Relaxed structures from a DFT study of cyclo[CH2CH2CH2CH2CH2CH2] adsorbed on Ru(10-15)

They can include metastable forms and reference structures, such as a clean host or a free molecule. Learned potentials proposed many of the starting structures, and made any amorphous part.

A slab (C6H12Ru80), relaxed in rev-vdW-DF2 with the first 40 atoms held:
98
Lattice="12.5651 0 0 -1.1695 10.7792 0 0 0 25" pbc="T T F"
Ru 6.883 0.747 6
Ru 6.591 3.442 6
Ru 6.299 6.136 6
Ru 6.006 8.831 6
Ru 0.308 0.034 6.134
Ru 0.016 2.728 6.134
Ru -0.276 5.423 6.134
Ru -0.569 8.118 6.134
Ru 4.544 1.856 6.803
Ru 4.252 4.551 6.803
Ru 3.96 7.246 6.803
Ru 3.667 9.941 6.803
Ru 10.535 1.143 6.937
Ru 10.242 3.838 6.937
Ru 9.95 6.533 6.937
Ru 9.657 9.227 6.937
Ru 2.498 0.271 7.607
Ru 2.205 2.966 7.607
Ru 1.913 5.661 7.607
Ru 1.621 8.355 7.607
Ru 8.196 2.252 7.741
Ru 7.903 4.947 7.741
Ru 7.611 7.642 7.741
Ru 7.318 10.337 7.741
Ru 0.159 1.381 8.411
Ru -0.134 4.075 8.411
Ru -0.426 6.77 8.411
Ru -0.718 9.465 8.411
Ru 6.149 0.667 8.544
Ru 5.857 3.362 8.544
Ru 5.564 6.057 8.544
Ru 5.272 8.752 8.544
Ru 10.385 2.49 9.214
Ru 10.092 5.185 9.214
Ru 9.8 7.88 9.214
Ru 9.508 10.574 9.214
Ru 3.81 1.777 9.348
Ru 3.518 4.471 9.348
Ru 3.225 7.166 9.348
Ru 2.933 9.861 9.348
Ru 8.347 0.906 10.006
Ru 8.055 3.601 10.006
Ru 7.764 6.296 10.008
Ru 7.47 8.991 10.008
Ru 1.769 0.192 10.117
Ru 1.474 2.886 10.116
Ru 1.185 5.578 10.117
Ru 0.891 8.276 10.112
Ru 6.001 2.015 10.796
Ru 5.709 4.71 10.794
Ru 5.417 7.405 10.795
Ru 5.125 10.1 10.795
Ru 11.968 1.295 10.935
Ru 11.677 3.998 10.934
Ru 11.381 6.688 10.936
Ru 11.089 9.383 10.934
Ru 3.929 0.426 11.647
Ru 3.637 3.121 11.644
Ru 3.343 5.817 11.648
Ru 3.049 8.511 11.648
Ru 9.628 2.408 11.739
Ru 9.336 5.101 11.741
Ru 9.042 7.798 11.745
Ru 8.75 10.495 11.741
Ru 1.583 1.524 12.327
Ru 1.288 4.24 12.323
Ru 0.996 6.925 12.321
Ru 0.702 9.61 12.319
Ru 7.552 0.82 12.468
Ru 7.261 3.516 12.469
Ru 6.966 6.212 12.469
Ru 6.673 8.904 12.47
Ru 11.87 2.657 13.089
Ru 11.593 5.365 13.079
Ru 11.307 8.042 13.083
Ru 11.001 10.715 13.078
Ru 5.329 1.945 13.233
Ru 5.035 4.636 13.229
Ru 4.738 7.331 13.231
Ru 4.445 10.027 13.23
H 2.106 1.532 14.563
H 1.964 4.128 14.823
H -0.205 2.706 15.074
H 3.941 2.838 15.529
C 2.26 1.475 15.673
H 2.873 0.572 15.826
H 0.363 0.451 15.914
C 2.135 3.982 15.914
C 2.998 2.737 16.11
C 0.043 2.586 16.175
C 0.892 1.328 16.334
H 2.662 4.887 16.257
H 0.156 4.742 16.396
C 0.776 3.854 16.605
H 11.634 2.485 16.676
H 3.298 2.647 17.171
H 1.023 1.123 17.413
H 0.921 3.821 17.702

A slab (C6H12Ru80), relaxed in rev-vdW-DF2 with the first 40 atoms held:
98
Lattice="12.5651 0 0 -1.1695 10.7792 0 0 0 25" pbc="T T F"
Ru 6.883 0.747 6
Ru 6.591 3.442 6
Ru 6.299 6.136 6
Ru 6.006 8.831 6
Ru 0.308 0.034 6.134
Ru 0.016 2.728 6.134
Ru -0.276 5.423 6.134
Ru -0.569 8.118 6.134
Ru 4.544 1.856 6.803
Ru 4.252 4.551 6.803
Ru 3.96 7.246 6.803
Ru 3.667 9.941 6.803
Ru 10.535 1.143 6.937
Ru 10.242 3.838 6.937
Ru 9.95 6.533 6.937
Ru 9.657 9.227 6.937
Ru 2.498 0.271 7.607
Ru 2.205 2.966 7.607
Ru 1.913 5.661 7.607
Ru 1.621 8.355 7.607
Ru 8.196 2.252 7.741
Ru 7.903 4.947 7.741
Ru 7.611 7.642 7.741
Ru 7.318 10.337 7.741
Ru 0.159 1.381 8.411
Ru -0.134 4.075 8.411
Ru -0.426 6.77 8.411
Ru -0.718 9.465 8.411
Ru 6.149 0.667 8.544
Ru 5.857 3.362 8.544
Ru 5.564 6.057 8.544
Ru 5.272 8.752 8.544
Ru 10.385 2.49 9.214
Ru 10.092 5.185 9.214
Ru 9.8 7.88 9.214
Ru 9.508 10.574 9.214
Ru 3.81 1.777 9.348
Ru 3.518 4.471 9.348
Ru 3.225 7.166 9.348
Ru 2.933 9.861 9.348
Ru 8.346 0.903 10.008
Ru 8.053 3.603 10.009
Ru 7.763 6.295 10.008
Ru 7.47 8.991 10.007
Ru 1.768 0.192 10.114
Ru 1.475 2.886 10.112
Ru 1.184 5.579 10.114
Ru 0.891 8.276 10.113
Ru 6 2.015 10.796
Ru 5.71 4.709 10.795
Ru 5.416 7.405 10.795
Ru 5.126 10.1 10.796
Ru 11.973 1.305 10.943
Ru 11.682 3.989 10.942
Ru 11.383 6.691 10.936
Ru 11.092 9.382 10.938
Ru 3.928 0.425 11.646
Ru 3.633 3.119 11.648
Ru 3.343 5.819 11.645
Ru 3.049 8.51 11.647
Ru 9.629 2.408 11.713
Ru 9.336 5.103 11.736
Ru 9.042 7.798 11.744
Ru 8.752 10.491 11.731
Ru 1.581 1.528 12.325
Ru 1.286 4.234 12.325
Ru 0.998 6.919 12.32
Ru 0.703 9.622 12.323
Ru 7.55 0.819 12.475
Ru 7.256 3.516 12.474
Ru 6.966 6.211 12.47
Ru 6.674 8.903 12.47
Ru 11.913 2.659 13.122
Ru 11.598 5.371 13.082
Ru 11.308 8.04 13.085
Ru 11.013 10.717 13.086
Ru 5.322 1.941 13.232
Ru 5.028 4.636 13.23
Ru 4.738 7.331 13.231
Ru 4.443 10.024 13.231
H 10.35 2.455 14.334
H 8.661 0.755 15
H 8.23 3.351 15.218
H 11.054 0.27 15.278
H 11.96 2.631 15.306
C 10.855 2.437 15.364
H 10.355 4.528 15.658
C 10.584 1.045 15.929
C 9.08 0.793 16.028
C 10.167 3.555 16.148
C 8.663 3.285 16.237
H 7.716 10.583 16.473
H 7.283 1.712 16.814
C 8.369 1.898 16.816
H 8.17 4.069 16.834
H 11.064 0.948 16.92
H 10.608 3.612 17.16
H 8.694 1.864 17.872

A slab (C6H12Ru80), relaxed in rev-vdW-DF2 with the first 40 atoms held:
98
Lattice="12.5651 0 0 -1.1695 10.7792 0 0 0 25" pbc="T T F"
Ru 6.883 0.747 6
Ru 6.591 3.442 6
Ru 6.299 6.136 6
Ru 6.006 8.831 6
Ru 0.308 0.034 6.134
Ru 0.016 2.728 6.134
Ru -0.276 5.423 6.134
Ru -0.569 8.118 6.134
Ru 4.544 1.856 6.803
Ru 4.252 4.551 6.803
Ru 3.96 7.246 6.803
Ru 3.667 9.941 6.803
Ru 10.535 1.143 6.937
Ru 10.242 3.838 6.937
Ru 9.95 6.533 6.937
Ru 9.657 9.227 6.937
Ru 2.498 0.271 7.607
Ru 2.205 2.966 7.607
Ru 1.913 5.661 7.607
Ru 1.621 8.355 7.607
Ru 8.196 2.252 7.741
Ru 7.903 4.947 7.741
Ru 7.611 7.642 7.741
Ru 7.318 10.337 7.741
Ru 0.159 1.381 8.411
Ru -0.134 4.075 8.411
Ru -0.426 6.77 8.411
Ru -0.718 9.465 8.411
Ru 6.149 0.667 8.544
Ru 5.857 3.362 8.544
Ru 5.564 6.057 8.544
Ru 5.272 8.752 8.544
Ru 10.385 2.49 9.214
Ru 10.092 5.185 9.214
Ru 9.8 7.88 9.214
Ru 9.508 10.574 9.214
Ru 3.81 1.777 9.348
Ru 3.518 4.471 9.348
Ru 3.225 7.166 9.348
Ru 2.933 9.861 9.348
Ru 8.347 0.906 10.006
Ru 8.054 3.598 10.008
Ru 7.761 6.298 10.008
Ru 7.471 8.99 10.008
Ru 1.768 0.192 10.113
Ru 1.476 2.887 10.114
Ru 1.183 5.58 10.113
Ru 0.892 8.274 10.114
Ru 6.003 2.016 10.796
Ru 5.708 4.71 10.796
Ru 5.418 7.404 10.795
Ru 5.124 10.1 10.795
Ru 11.97 1.298 10.939
Ru 11.682 3.999 10.943
Ru 11.389 6.684 10.942
Ru 11.09 9.385 10.936
Ru 3.927 0.425 11.647
Ru 3.635 3.12 11.646
Ru 3.341 5.815 11.648
Ru 3.052 8.514 11.645
Ru 9.629 2.407 11.728
Ru 9.335 5.103 11.714
Ru 9.043 7.797 11.738
Ru 8.75 10.493 11.744
Ru 1.581 1.537 12.323
Ru 1.291 4.223 12.325
Ru 0.992 6.926 12.325
Ru 0.706 9.614 12.32
Ru 7.552 0.819 12.469
Ru 7.257 3.515 12.473
Ru 6.964 6.21 12.473
Ru 6.674 8.905 12.471
Ru 11.892 2.634 13.087
Ru 11.618 5.354 13.12
Ru 11.305 8.065 13.082
Ru 11.016 10.73 13.085
Ru 5.322 1.94 13.231
Ru 5.031 4.636 13.232
Ru 4.737 7.331 13.23
Ru 4.446 10.026 13.231
H 10.071 5.056 14.363
H 8.54 3.175 15.001
H 10.972 2.865 15.16
H 11.692 5.302 15.294
C 10.608 5.014 15.372
H 7.914 5.708 15.376
H 9.957 7.036 15.804
C 10.47 3.578 15.869
C 8.999 3.194 16.011
C 9.865 6.028 16.244
H 8.907 2.171 16.409
C 8.392 5.628 16.372
H 11.006 3.463 16.829
H 7.173 3.918 16.925
C 8.239 4.195 16.889
H 7.864 6.337 17.03
H 10.34 6.063 17.241
H 8.617 4.135 17.927

A slab (C6H12Ru80), relaxed in rev-vdW-DF2 with the first 40 atoms held:
98
Lattice="12.5651 0 0 -1.1695 10.7792 0 0 0 25" pbc="T T F"
Ru 6.883 0.747 6
Ru 6.591 3.442 6
Ru 6.299 6.136 6
Ru 6.006 8.831 6
Ru 0.308 0.034 6.134
Ru 0.016 2.728 6.134
Ru -0.276 5.423 6.134
Ru -0.569 8.118 6.134
Ru 4.544 1.856 6.803
Ru 4.252 4.551 6.803
Ru 3.96 7.246 6.803
Ru 3.667 9.941 6.803
Ru 10.535 1.143 6.937
Ru 10.242 3.838 6.937
Ru 9.95 6.533 6.937
Ru 9.657 9.227 6.937
Ru 2.498 0.271 7.607
Ru 2.205 2.966 7.607
Ru 1.913 5.661 7.607
Ru 1.621 8.355 7.607
Ru 8.196 2.252 7.741
Ru 7.903 4.947 7.741
Ru 7.611 7.642 7.741
Ru 7.318 10.337 7.741
Ru 0.159 1.381 8.411
Ru -0.134 4.075 8.411
Ru -0.426 6.77 8.411
Ru -0.718 9.465 8.411
Ru 6.149 0.667 8.544
Ru 5.857 3.362 8.544
Ru 5.564 6.057 8.544
Ru 5.272 8.752 8.544
Ru 10.385 2.49 9.214
Ru 10.092 5.185 9.214
Ru 9.8 7.88 9.214
Ru 9.508 10.574 9.214
Ru 3.81 1.777 9.348
Ru 3.518 4.471 9.348
Ru 3.225 7.166 9.348
Ru 2.933 9.861 9.348
Ru 8.346 0.908 10.008
Ru 8.055 3.6 10.008
Ru 7.762 6.295 10.006
Ru 7.469 8.988 10.008
Ru 1.768 0.191 10.113
Ru 1.476 2.884 10.114
Ru 1.183 5.581 10.113
Ru 0.891 8.276 10.114
Ru 6.003 2.014 10.795
Ru 5.709 4.71 10.795
Ru 5.418 7.405 10.795
Ru 5.123 10.099 10.796
Ru 11.974 1.295 10.942
Ru 11.675 3.995 10.936
Ru 11.386 6.688 10.939
Ru 11.097 9.389 10.943
Ru 3.926 0.425 11.649
Ru 3.636 3.124 11.645
Ru 3.342 5.814 11.647
Ru 3.051 8.51 11.647
Ru 9.628 2.408 11.738
Ru 9.334 5.103 11.744
Ru 9.044 7.797 11.729
Ru 8.75 10.493 11.716
Ru 1.577 1.536 12.325
Ru 1.291 4.224 12.32
Ru 0.997 6.926 12.323
Ru 0.707 9.613 12.325
Ru 7.549 0.82 12.473
Ru 7.259 3.515 12.471
Ru 6.967 6.209 12.47
Ru 6.672 8.905 12.473
Ru 11.89 2.675 13.082
Ru 11.601 5.34 13.085
Ru 11.307 8.024 13.087
Ru 11.032 10.744 13.12
Ru 5.322 1.942 13.23
Ru 5.031 4.636 13.231
Ru 4.737 7.33 13.231
Ru 4.447 10.025 13.232
H 9.501 10.431 14.388
H 8.018 8.508 15.033
H 10.46 8.25 15.165
H 11.125 10.704 15.299
H 8.511 0.248 15.432
C 10.05 10.391 15.389
H 10.53 1.617 15.848
C 9.948 8.951 15.881
C 8.488 8.532 16.037
C 10.465 0.603 16.279
C 9.002 0.171 16.422
H 8.425 7.505 16.431
H 10.497 8.843 16.835
C 7.717 9.51 16.93
H 6.657 9.21 16.975
H 8.467 0.863 17.092
H 10.951 0.64 17.271
H 8.107 9.452 17.963

A slab (C6H12Ru80), relaxed in rev-vdW-DF2 with the first 40 atoms held:
98
Lattice="12.5651 0 0 -1.1695 10.7792 0 0 0 25" pbc="T T F"
Ru 6.883 0.747 6
Ru 6.591 3.442 6
Ru 6.299 6.136 6
Ru 6.006 8.831 6
Ru 0.308 0.034 6.134
Ru 0.016 2.728 6.134
Ru -0.276 5.423 6.134
Ru -0.569 8.118 6.134
Ru 4.544 1.856 6.803
Ru 4.252 4.551 6.803
Ru 3.96 7.246 6.803
Ru 3.667 9.941 6.803
Ru 10.535 1.143 6.937
Ru 10.242 3.838 6.937
Ru 9.95 6.533 6.937
Ru 9.657 9.227 6.937
Ru 2.498 0.271 7.607
Ru 2.205 2.966 7.607
Ru 1.913 5.661 7.607
Ru 1.621 8.355 7.607
Ru 8.196 2.252 7.741
Ru 7.903 4.947 7.741
Ru 7.611 7.642 7.741
Ru 7.318 10.337 7.741
Ru 0.159 1.381 8.411
Ru -0.134 4.075 8.411
Ru -0.426 6.77 8.411
Ru -0.718 9.465 8.411
Ru 6.149 0.667 8.544
Ru 5.857 3.362 8.544
Ru 5.564 6.057 8.544
Ru 5.272 8.752 8.544
Ru 10.385 2.49 9.214
Ru 10.092 5.185 9.214
Ru 9.8 7.88 9.214
Ru 9.508 10.574 9.214
Ru 3.81 1.777 9.348
Ru 3.518 4.471 9.348
Ru 3.225 7.166 9.348
Ru 2.933 9.861 9.348
Ru 8.349 0.906 10.008
Ru 8.053 3.601 10.012
Ru 7.761 6.295 10.011
Ru 7.472 8.991 10.008
Ru 1.767 0.191 10.112
Ru 1.475 2.884 10.113
Ru 1.183 5.582 10.113
Ru 0.89 8.276 10.114
Ru 5.999 2.016 10.794
Ru 5.706 4.709 10.799
Ru 5.416 7.405 10.796
Ru 5.123 10.1 10.794
Ru 11.967 1.299 10.935
Ru 11.672 3.993 10.934
Ru 11.38 6.688 10.935
Ru 11.09 9.383 10.935
Ru 3.635 3.121 11.642
Ru 3.346 5.817 11.634
Ru 3.047 8.508 11.649
Ru 3.922 0.427 11.651
Ru 9.63 2.407 11.741
Ru 9.332 5.103 11.742
Ru 9.044 7.798 11.742
Ru 8.752 10.493 11.745
Ru 1.579 1.533 12.323
Ru 1.281 4.226 12.318
Ru 0.993 6.923 12.324
Ru 0.701 9.619 12.323
Ru 7.549 0.822 12.469
Ru 7.249 3.514 12.472
Ru 6.964 6.212 12.47
Ru 6.672 8.906 12.469
Ru 11.891 2.654 13.082
Ru 11.594 5.348 13.081
Ru 11.303 8.044 13.081
Ru 11.011 10.738 13.082
Ru 5.324 1.922 13.229
Ru 4.742 7.352 13.234
Ru 4.444 10.031 13.229
Ru 5.032 4.633 13.263
H 3.424 4.708 14.558
H 1.616 6.406 15.076
H 3.991 7.003 15.382
H 1.279 3.819 15.46
H 4.973 4.676 15.572
C 3.867 4.83 15.595
H 3.434 2.751 16.04
C 3.525 6.243 16.061
C 2.014 6.454 16.111
C 3.197 3.749 16.447
C 1.682 3.97 16.483
H 1.778 7.463 16.485
H 0.232 5.526 16.927
C 1.325 5.38 16.96
H 1.202 3.211 17.122
H 3.979 6.425 17.053
H 3.61 3.788 17.471
H 1.627 5.498 18.017
